Relaxed point defects in Cs2GeTe3O12 (R-3m)

Each is one defect in a periodic cell, named by the atoms that it adds and removes. Nearby atoms may have rearranged, and its site needn't be the most stable one. Unless it was free, the lattice is the bulk crystal's, which may come from another functional.

N in place of one O atom (Cs8Ge4NO47Te12, charge +1), loosely relaxed in r2SCAN:
72
Lattice="0 8.3146 5.6761 7.2006 -4.1573 5.6761 7.2006 4.1573 -5.6761" pbc="T T T"
Te 7.189 2.111 -2.776
O 7.115 5.915 -2.566
O 5.808 3.429 -2.258
O 8.55 3.428 -2.324
O 9.254 5.669 -1.098
O 4.951 5.818 -1.128
O 7.206 1.62 -0.964
Cs 3.595 1.98 -0.662
Cs 10.77 1.996 -0.749
Cs 7.31 8.324 -0.618
Ge 7.213 0.013 0.045
Ge 10.719 6.249 -0.043
Ge 7.172 12.4 -0.009
Ge 3.648 6.046 0.163
Cs 7.174 4.174 0.656
O 10.403 4.576 0.814
O 12.901 0.623 0.995
O 1.337 0.792 0.983
O 3.842 4.495 1.023
O 4.994 7.037 1.039
O 5.824 0.799 1.067
O 8.571 0.862 1.128
O 9.45 7.128 1.055
O 7.222 10.86 1.08
O 11.922 2.756 2.062
O 2.263 2.895 2.278
O 3.553 0.474 2.37
O 7.216 6.735 2.391
O 5.776 9.16 2.449
O 10.747 0.364 2.545
O 5.081 2.864 2.518
O 8.625 9.173 2.476
Te 10.725 4.185 2.588
Te 1.746 1.087 2.786
Te 12.545 1.052 2.781
O 9.308 2.928 2.772
Te 5.366 0.982 2.875
Te 3.655 4.115 2.865
Te 5.423 7.291 2.868
Te 9.014 7.311 2.87
Te 8.959 0.98 2.964
N 12.363 5.191 3.037
O 2.221 5.396 3.115
O 5.733 -0.884 3.255
O 5.016 5.431 3.296
O 9.398 5.433 3.267
O 3.61 7.821 3.327
O 10.828 7.809 3.331
O 8.549 -0.854 3.398
O 7.165 1.515 3.453
O 11.677 4.522 4.273
O 7.081 -2.643 4.643
O 13.075 7.345 4.635
O 1.374 7.446 4.629
O 4.844 1.152 4.663
O 3.617 3.712 4.684
O 5.842 7.513 4.682
O 8.604 7.54 4.693
O 9.446 1.223 4.781
Cs 7.156 4.165 5.032
Cs 7.156 -0.057 6.347
Cs 3.581 6.255 6.351
Cs 10.762 6.31 6.406
O 9.549 2.95 6.641
O 4.978 2.689 6.69
O 7.254 6.722 6.731
O 7.261 2.585 7.933
O 5.799 4.901 8.006
O 8.639 4.974 8.097
Te 5.424 3.059 8.493
Te 9.022 3.119 8.488
Te 7.175 6.193 8.525

N in place of one O atom (Cs8Ge4NO47Te12, charge +3), loosely relaxed in r2SCAN:
72
Lattice="0 8.3146 5.6761 7.2006 -4.1573 5.6761 7.2006 4.1573 -5.6761" pbc="T T T"
Te 7.166 2.131 -2.834
O 7.099 5.962 -2.658
O 5.766 3.484 -2.364
O 8.51 3.462 -2.403
O 4.87 6.009 -1.273
O 9.096 5.658 -1.146
O 7.139 1.668 -1.02
Cs 10.699 2.059 -0.798
Cs 3.641 1.986 -0.716
Cs 7.677 8.37 -0.567
Ge 10.533 6.143 -0.192
Ge 7.179 0.074 0.009
Ge 7.212 12.392 -0.038
Ge 3.635 5.992 0.113
Cs 7.06 4.177 0.6
O 10.211 4.542 0.747
O 12.915 0.609 0.892
O 1.346 0.859 0.89
O 3.841 4.458 0.99
O 5.083 6.879 1.006
O 7.288 10.871 1.025
O 5.785 0.805 1.067
O 8.51 0.908 1.107
O 9.68 7.168 1.092
O 12.026 2.839 1.886
O 12.094 5.917 1.891
O 2.268 2.912 2.292
O 5.805 9.15 2.325
O 3.529 0.48 2.436
O 10.726 0.527 2.433
O 7.29 6.742 2.371
O 8.644 9.189 2.43
O 5.091 2.869 2.528
Te 10.696 4.184 2.483
Te 1.706 1.109 2.708
Te 12.538 1.123 2.662
O 9.248 2.958 2.719
Te 5.463 7.287 2.817
Te 5.352 0.996 2.885
Te 8.929 1.037 2.928
Te 3.678 4.131 2.85
Te 9.066 7.355 2.888
O 2.257 5.423 3.091
O 3.645 7.869 3.221
O 5.733 -0.872 3.251
O 8.571 -0.846 3.329
O 5.03 5.437 3.312
O 9.509 5.529 3.346
O 10.907 7.899 3.354
O 7.137 1.511 3.479
N 12.187 4.485 4.195
O 6.948 -2.755 4.489
O 13.102 7.14 4.65
O 1.4 7.487 4.564
O 5.846 7.555 4.629
O 4.833 1.205 4.729
O 9.443 1.174 4.735
O 3.616 3.668 4.683
O 8.617 7.647 4.684
Cs 7.211 4.191 4.959
O 11.786 4.505 5.277
Cs 7.227 -0.077 6.301
Cs 3.59 6.365 6.297
Cs 10.595 6.606 6.521
O 9.572 2.937 6.575
O 7.234 6.754 6.662
O 5.794 4.901 7.795
O 7.266 2.606 7.925
O 8.623 4.982 8.002
Te 9.072 3.145 8.424
Te 7.198 6.24 8.448
Te 5.502 3.204 8.55

N in place of one O atom (Cs8Ge4NO47Te12, atomic moments summing to 0.7 μB), loosely relaxed in r2SCAN:
72
Lattice="0 8.3146 5.6761 7.2006 -4.1573 5.6761 7.2006 4.1573 -5.6761" pbc="T T T"
Te 8.987 5.189 -2.847
O 5.794 3.334 -2.369
O 8.593 3.341 -2.38
O 7.184 5.776 -2.413
O 7.202 1.585 -1.019
O 4.985 5.444 -1.034
O 9.394 5.447 -1.035
Cs 10.796 2.064 -0.651
Cs 3.591 2.072 -0.649
Cs 7.268 8.265 -0.603
Ge 7.198 -0.007 0.009
Ge 3.611 6.24 0.001
Ge 10.782 6.234 -0.01
Ge 7.191 12.446 0
Cs 7.181 4.151 0.644
O 12.996 0.741 1.021
O 1.374 0.772 1.018
O 5.81 0.789 1.029
O 8.572 0.79 1.041
O 3.604 4.641 1.019
O 10.783 4.634 1.008
O 4.994 7.02 1.036
O 9.415 7.017 1.041
O 7.194 10.855 1.031
O 12.143 2.824 2.31
O 10.779 0.425 2.406
O 3.589 0.451 2.382
O 2.192 2.876 2.357
O 4.991 2.884 2.383
O 9.356 2.885 2.387
O 7.201 6.678 2.398
O 5.791 9.113 2.399
O 8.597 9.111 2.386
Te 5.386 1.035 2.84
Te 12.584 1.017 2.829
Te 10.777 4.12 2.821
Te 3.584 4.15 2.829
Te 5.401 7.262 2.85
Te 7.196 10.38 2.845
Te 7.195 -2.075 2.854
Te 8.985 1.033 2.853
Te 8.997 7.266 2.851
N 12.35 5.335 3.204
O 5.787 -0.81 3.302
O 8.583 -0.805 3.333
O 7.184 1.614 3.305
O 2.176 5.423 3.258
O 4.987 5.416 3.301
O 9.403 5.423 3.311
O 3.602 7.842 3.314
O 10.796 7.849 3.297
O 4.963 1.279 4.649
O 3.558 3.672 4.642
O 10.831 3.676 4.647
O 1.366 7.491 4.643
O 13.021 7.482 4.642
O 7.171 -2.58 4.659
O 9.413 1.304 4.658
O 5.826 7.498 4.66
O 8.586 7.515 4.664
Cs 7.201 4.156 5.029
Cs 7.198 -0.007 6.328
Cs 3.589 6.237 6.323
Cs 10.789 6.238 6.357
O 4.965 2.884 6.681
O 9.454 2.915 6.699
O 7.208 6.718 6.718
O 7.218 2.613 7.981
O 5.777 4.992 8.058
O 8.621 4.991 8.091
Te 5.411 3.148 8.493
Te 9.002 3.129 8.506

N in place of one O atom (Cs8Ge4NO47Te12, charge +2, atomic moments summing to 0.8 μB), loosely relaxed in r2SCAN:
72
Lattice="0 8.3146 5.6761 7.2006 -4.1573 5.6761 7.2006 4.1573 -5.6761" pbc="T T T"
Te 7.188 2.116 -2.806
O 7.124 5.929 -2.566
O 8.545 3.444 -2.348
O 5.791 3.461 -2.306
O 4.884 5.977 -1.222
O 9.233 5.694 -1.122
O 7.187 1.64 -0.993
Cs 10.76 1.948 -0.799
Cs 3.617 1.982 -0.672
Cs 7.607 8.289 -0.578
Ge 10.687 6.199 -0.087
Ge 7.185 0.025 0.011
Ge 7.21 12.422 -0.014
Ge 3.641 6.023 0.138
Cs 7.096 4.202 0.606
O 10.274 4.499 0.685
O 12.952 0.635 0.962
O 1.354 0.841 0.957
O 3.847 4.486 1.013
O 4.991 7.011 1.009
O 5.81 0.799 1.055
O 8.546 0.84 1.101
O 9.524 7.114 1.073
O 7.277 10.872 1.053
O 12.005 2.785 1.943
O 2.285 2.912 2.303
O 7.208 6.758 2.349
O 3.552 0.473 2.385
Te 10.647 4.134 2.435
O 5.78 9.176 2.383
O 10.752 0.456 2.459
O 5.102 2.858 2.509
O 8.64 9.16 2.464
Te 12.554 1.096 2.732
O 9.254 2.905 2.703
Te 1.747 1.098 2.767
Te 1.833 7.252 2.796
Te 5.414 7.31 2.823
Te 5.367 0.973 2.866
Te 8.952 0.962 2.928
Te 3.696 4.122 2.87
Te 8.999 7.291 2.873
O 5.732 -0.895 3.246
O 2.27 5.397 3.169
O 9.336 5.425 3.247
O 3.6 7.87 3.25
O 8.582 -0.895 3.31
O 5.033 5.445 3.299
O 7.167 1.48 3.448
O 10.841 7.752 3.361
N 12.281 5.068 3.686
O 7.088 -2.654 4.582
O 1.395 7.477 4.609
O 5.812 7.559 4.638
O 4.867 1.158 4.67
O 9.455 1.17 4.735
O 3.71 3.684 4.712
O 13.063 7.397 4.655
O 8.579 7.536 4.687
O 12.085 4.867 4.856
Cs 7.126 4.116 5.023
Cs 7.217 -0.074 6.312
Cs 3.588 6.311 6.319
O 9.493 2.868 6.617
Cs 10.611 6.445 6.556
O 7.185 6.706 6.684
O 4.908 2.215 6.966
O 5.77 4.867 7.92
O 7.233 2.48 8.018
O 8.56 4.911 8.001
Te 5.444 3.103 8.53
Te 7.167 6.19 8.475

One O vacancy (Cs8Ge4O47Te12, charge +2), loosely relaxed in r2SCAN:
71
Lattice="0 8.3146 5.6761 7.2006 -4.1573 5.6761 7.2006 4.1573 -5.6761" pbc="T T T"
Ge 7.198 4.168 -5.667
Te 7.207 2.088 -2.845
Te 5.409 5.198 -2.817
Te 8.997 5.2 -2.816
O 5.814 3.353 -2.361
O 8.632 3.361 -2.387
O 7.223 5.771 -2.302
O 7.284 1.583 -1.051
O 9.619 5.343 -1.029
O 4.956 5.427 -1.016
Cs 3.524 2.123 -0.734
Cs 7.102 8.373 -0.663
Cs 10.773 2.014 -0.648
Ge 10.633 6.336 0.176
Cs 7.201 4.181 0.631
O 5.785 0.815 0.784
O 1.4 0.821 1.043
O 3.589 4.615 1.041
O 10.867 4.669 0.998
O 4.973 7.026 1.024
O 9.281 7.122 1.006
O 7.207 10.889 1.025
O 8.503 0.846 1.055
O 13.049 0.826 1.052
O 3.652 0.465 2.407
O 10.805 0.459 2.378
O 5.025 2.842 2.402
O 9.397 2.895 2.361
O 12.213 2.896 2.396
O 7.2 6.689 2.396
O 5.808 9.121 2.398
O 8.612 9.135 2.404
Te 5.471 0.999 2.549
O 2.194 2.893 2.452
Te 9.023 1.042 2.837
Te 10.807 4.157 2.839
Te 5.399 7.267 2.829
Te 3.598 4.161 2.858
Te 1.805 7.27 2.86
Te 8.972 7.295 2.86
O 9.386 5.431 3.197
O 10.793 7.864 3.204
O 8.579 -0.794 3.284
O 5.766 -0.73 3.321
O 7.118 1.612 3.317
O 5.011 5.396 3.283
O 12.178 5.443 3.319
O 3.607 7.84 3.315
O 2.22 5.413 3.375
O 3.79 3.55 4.645
O 10.764 3.674 4.649
O 5.875 7.448 4.623
O 7.172 -2.534 4.655
O 9.381 1.297 4.653
O 1.382 7.548 4.661
O 8.652 7.477 4.696
O 13.006 7.55 4.651
Cs 7.244 4.217 5.031
Ge 7.247 8.288 5.599
Ge 10.79 2.079 5.684
Cs 7.205 -0.004 6.345
Cs 3.582 6.227 6.31
Cs 10.855 6.206 6.348
O 4.991 2.811 6.677
O 9.41 2.838 6.729
O 7.121 6.764 6.732
O 5.792 4.969 8.04
O 7.201 2.526 8.073
O 8.607 4.967 8.054
Te 5.407 3.116 8.518
Te 7.21 6.219 8.514

One O vacancy (Cs8Ge4O47Te12), loosely relaxed in r2SCAN:
71
Lattice="0 8.3146 5.6761 7.2006 -4.1573 5.6761 7.2006 4.1573 -5.6761" pbc="T T T"
Te 7.181 2.09 -2.812
Te 5.424 5.213 -2.775
O 8.621 3.33 -2.427
O 5.816 3.37 -2.295
O 7.253 5.726 -2.26
O 9.704 5.275 -1.085
O 7.259 1.579 -1.01
O 5.006 5.511 -0.971
Cs 10.791 2.022 -0.662
Cs 7.102 8.371 -0.673
Cs 3.609 2.076 -0.636
Ge 7.22 -0.01 0.035
Ge 14.349 0.009 0.016
Ge 10.673 6.308 0.114
Cs 7.238 4.143 0.655
O 8.648 0.738 1.023
O 5.858 0.782 1.049
O 1.26 0.901 1.018
O 3.457 4.693 1.02
O 10.916 4.663 0.986
O 9.301 7.094 0.962
O 12.992 0.822 1.08
O 4.916 7.108 1.056
O 7.106 10.896 1.054
O 3.521 0.481 2.159
O 4.949 2.951 2.173
O 9.497 2.875 2.285
O 8.56 9.129 2.347
O 7.172 6.727 2.352
O 10.833 0.45 2.455
O 2.131 2.928 2.512
O 12.279 2.934 2.461
O 5.752 9.152 2.456
Te 1.825 1.025 2.797
Te 5.383 1.048 2.844
Te 9.024 1.037 2.843
Te 3.625 4.146 2.801
Te 10.814 4.158 2.824
Te 8.958 7.298 2.824
Te 1.795 7.247 2.9
Te 5.379 7.289 2.866
O 9.361 5.426 3.139
O 10.781 7.886 3.135
O 5.794 -0.908 3.246
O 8.596 -0.808 3.33
O 7.284 1.664 3.253
O 5.023 5.425 3.258
O 2.267 5.409 3.416
O 12.137 5.463 3.359
O 3.588 7.835 3.378
O 7.155 -2.596 4.649
O 3.872 3.519 4.598
O 10.71 3.711 4.648
O 8.608 7.501 4.638
O 12.941 7.575 4.646
O 9.431 1.33 4.65
O 1.33 7.464 4.704
O 5.858 7.485 4.667
Cs 7.243 4.194 5.013
Ge 10.769 2.118 5.694
Cs 7.243 -0.025 6.268
Cs 3.63 6.212 6.331
Cs 10.778 6.248 6.369
O 5.019 2.76 6.661
O 7.28 6.691 6.696
O 9.383 2.885 6.755
O 5.854 4.886 7.959
O 7.197 2.448 8.138
O 8.621 4.942 8.127
Te 5.404 3.103 8.5
Te 7.21 6.215 8.517

One O vacancy (Cs8Ge4O47Te12, charge +1, atomic moments summing to 0.8 μB), loosely relaxed in r2SCAN:
71
Lattice="0 8.3146 5.6761 7.2006 -4.1573 5.6761 7.2006 4.1573 -5.6761" pbc="T T T"
Te 7.191 2.088 -2.823
Te 5.417 5.209 -2.767
O 8.641 3.333 -2.435
O 5.828 3.368 -2.294
O 7.251 5.73 -2.243
O 9.749 5.261 -1.088
O 7.307 1.573 -1.029
O 4.98 5.482 -0.966
Cs 3.57 2.098 -0.683
Cs 7.086 8.38 -0.665
Cs 10.783 2.007 -0.649
Ge 14.353 0.02 0.023
Ge 10.676 6.307 0.143
Cs 7.244 4.162 0.645
O 5.853 0.787 0.92
O 8.618 0.753 1.038
O 1.296 0.897 1.029
O 3.48 4.663 1.032
O 10.917 4.657 0.999
O 4.915 7.098 1.05
O 9.295 7.096 0.952
O 7.113 10.902 1.048
O 13.008 0.837 1.091
O 3.561 0.489 2.181
O 4.963 2.912 2.198
O 9.465 2.872 2.305
O 7.178 6.722 2.344
O 8.567 9.126 2.339
O 10.822 0.443 2.459
O 2.145 2.92 2.528
O 12.264 2.928 2.475
O 5.759 9.149 2.459
Te 5.417 1.029 2.683
Te 1.815 1.028 2.82
Te 9.019 1.038 2.847
Te 3.617 4.153 2.826
Te 10.806 4.156 2.839
Te 8.96 7.296 2.816
Te 12.603 7.268 2.838
Te 1.796 7.255 2.908
Te 5.386 7.282 2.854
O 9.355 5.423 3.129
O 10.78 7.892 3.125
O 5.758 -0.844 3.241
O 5.03 5.406 3.25
O 8.562 -0.789 3.346
O 7.209 1.661 3.251
O 2.262 5.409 3.433
O 12.127 5.468 3.373
O 3.596 7.826 3.379
O 3.905 3.49 4.597
O 5.887 7.447 4.648
O 8.639 7.483 4.644
O 7.131 -2.562 4.657
O 9.389 1.335 4.658
O 10.694 3.702 4.658
O 1.341 7.501 4.709
O 12.941 7.594 4.656
Cs 7.252 4.207 5.027
Ge 10.761 2.109 5.701
Ge 7.256 8.284 5.653
Cs 7.231 -0.018 6.308
Cs 3.615 6.198 6.321
Cs 10.803 6.233 6.369
O 5.026 2.762 6.673
O 7.251 6.71 6.711
O 9.379 2.863 6.766
O 5.842 4.914 7.978
O 8.623 4.956 8.13
O 7.196 2.464 8.151
Te 7.207 6.219 8.52

One interstitial H atom (Cs8Ge4HO48Te12, charge +1), loosely relaxed in r2SCAN:
73
Lattice="0 8.3146 5.6761 7.2006 -4.1573 5.6761 7.2006 4.1573 -5.6761" pbc="T T T"
Te 7.165 2.092 -2.845
Te 8.973 5.188 -2.835
O 5.767 3.366 -2.405
O 8.573 3.359 -2.363
O 7.189 5.804 -2.399
O 7.154 1.601 -1.037
O 4.965 5.448 -1.045
O 9.41 5.441 -1.023
Cs 3.584 2.086 -0.695
Cs 10.787 2.062 -0.652
Cs 7.146 8.345 -0.659
Ge 10.663 6.288 0.063
Cs 7.171 4.168 0.641
O 5.763 0.746 0.937
O 1.409 0.766 1.022
O 13.032 0.839 1.009
O 8.51 0.875 1.037
O 3.589 4.622 1.01
O 10.738 4.674 1.025
O 4.983 7.017 1.022
O 9.346 7.107 1.019
O 7.161 10.883 1.019
O 10.784 0.494 2.341
O 4.993 2.842 2.374
O 2.221 2.856 2.376
O 9.361 2.923 2.406
O 12.183 2.913 2.357
O 7.204 6.699 2.394
O 5.776 9.117 2.39
O 8.583 9.154 2.392
O 3.615 0.42 2.493
Te 5.42 1.004 2.729
Te 8.998 1.062 2.834
Te 12.585 1.06 2.818
Te 3.596 4.153 2.825
Te 10.786 4.172 2.841
Te 1.799 7.26 2.834
Te 5.394 7.261 2.832
Te 8.983 7.317 2.851
O 10.803 7.894 3.214
O 5.804 -0.802 3.283
O 8.602 -0.789 3.283
O 7.157 1.619 3.308
O 2.181 5.399 3.278
O 5.013 5.391 3.271
O 12.19 5.447 3.271
O 9.41 5.476 3.289
O 3.598 7.816 3.323
O 7.218 -2.558 4.638
O 9.398 1.295 4.648
O 3.619 3.649 4.636
O 1.357 7.483 4.643
O 5.857 7.452 4.637
O 13.001 7.549 4.626
O 4.998 1.296 4.673
O 10.799 3.692 4.652
O 8.629 7.568 4.67
H 5.701 1.833 5.047
Cs 7.292 4.289 5.02
Ge 7.207 8.317 5.644
Ge 10.797 2.082 5.669
Cs 3.58 6.248 6.315
Cs 10.827 6.243 6.329
Cs 7.303 -0.117 6.387
O 4.976 2.842 6.661
O 9.424 2.877 6.699
O 7.241 6.74 6.701
O 7.196 2.536 8.023
O 5.82 4.971 8.012
O 8.628 4.965 8.066
Te 5.407 3.13 8.489
Te 7.224 6.23 8.501
Ge 7.194 4.155 11.342
